Relaxed point defects in SmPtAl (Pnma)

Each is one defect in a periodic cell, named by the atoms that it adds and removes. Nearby atoms may have rearranged, and its site needn't be the most stable one. Unless it was free, the lattice is the bulk crystal's, which may come from another functional.

One interstitial H atom (Al8HPt8Sm8), relaxed in r2SCAN with the lattice free:
25
Lattice="7.0914 4.4171 0.126 -14.1828 0 -0.2519 -6.952 -8.8341 7.7212" pbc="T T T"
Al -4.567 3.281 0.41
Al 2.484 3.281 0.62
Pt -1.966 3.281 0.821
Pt 5.077 3.281 0.951
Sm -6.874 1.097 1.32
Sm 0.217 1.048 1.446
Sm -3.304 1.075 2.461
Sm 3.787 1.07 2.587
Pt -12.565 -1.136 2.872
Pt -5.454 -1.136 2.97
H -10.85 -1.136 3.061
Al -8.047 -1.136 3.265
Al -0.926 -1.136 3.366
Al -13.088 -3.357 4.214
Al -5.996 -3.332 4.34
Pt -8.58 -3.35 4.66
Pt -1.489 -3.339 4.786
Sm -17.781 -5.553 5.16
Sm -10.72 -5.553 5.162
Sm -14.292 -5.553 6.151
Sm -7.185 -5.553 6.273
Pt -19.183 -7.77 6.63
Pt -12.092 -7.753 6.756
Al -16.587 -7.786 7.053
Al -9.495 -7.738 7.179
